Relaxed crystal structures

Ba3Ti2O7 (I4/mmm), relaxed in r2SCAN+rVV10:
{"group": "I4/mmm", "cell": {"a": 3.991, "c": 21.249}, "sites": [["Ba", "2a", 0, 0, 0], ["Ba", "4e", 0, 0, 0.1837], ["Ti", "4e", 0, 0, 0.4049], ["O", "2b", 0, 0, 0.5], ["O", "4e", 0, 0, 0.3137], ["O", "8g", 0, 0.5, 0.0946]]}
